Relaxed point defects in Al4As6O21 (P-62c)

Each is one defect in a periodic cell, named by the atoms that it adds and removes. Nearby atoms may have rearranged, and its site needn't be the most stable one. Unless it was free, the lattice is the bulk crystal's, which may come from another functional.

One O vacancy (Al8As12O41), relaxed in r2SCAN:
61
Lattice="4.9832 8.6311 0 4.9832 -8.6311 0 0 0 -11.3772" pbc="T T T"
Al 2.425 -4.171 -11.331
Al 5.101 0.009 -11.291
Al 2.444 4.155 -11.31
O 6.295 1.31 -11.158
O 5.678 4.801 -11.205
O 3.1 2.57 -11.081
O 8.962 1.036 -10.412
O 4.927 7.332 -10.301
As 2.513 1.219 -10.139
As 7.505 1.731 -10.079
O 3.191 5.187 -10.063
As 4.784 5.701 -10.097
O 3.946 0.241 -10.023
O 7.663 3.396 -9.948
O 6.929 1.186 -8.522
O 2.626 2.09 -8.49
O 5.473 5.33 -8.534
O 4.144 0.306 -7.123
O 7.631 3.41 -7.126
O 3.187 4.868 -7.143
As 2.778 1.284 -6.99
As 7.506 1.745 -6.956
As 4.693 5.588 -6.976
O 8.983 1.102 -6.682
O 4.538 7.191 -6.691
O 1.493 0.312 -6.649
O 6.306 1.338 -5.852
O 5.646 4.749 -5.871
O 3.028 2.483 -5.814
Al 5.148 -0.003 -5.737
Al 2.429 4.132 -5.732
Al 7.382 4.447 -5.73
O 6.159 -1.439 -5.555
O 5.665 -4.625 -5.491
O 3.126 -2.596 -5.507
Al 0.02 -0.003 -5.534
O 3.179 -5.198 -4.487
O 7.909 -3.288 -4.514
O 3.895 -0.181 -4.475
O 5.249 -7.153 -4.373
As 4.82 -5.571 -4.383
As 7.388 -1.69 -4.432
As 2.728 -1.389 -4.402
O 1.135 -0.993 -4.38
O 8.527 -0.509 -4.41
O 6.512 -1.573 -2.901
O 5.333 -4.922 -2.827
O 2.977 -2.176 -2.844
O 5.204 -7.161 -1.285
As 4.816 -5.559 -1.283
O 7.763 -3.388 -1.311
As 7.269 -1.787 -1.347
As 2.825 -1.37 -1.305
O 8.516 -0.708 -1.315
O 4.004 -0.181 -1.313
O 3.173 -5.196 -1.199
O 1.3 -0.791 -1.139
Al 9.813 -0.046 -0.291
O 3.175 -2.591 -0.196
O 6.114 -1.449 -0.178
O 5.658 -4.67 -0.13
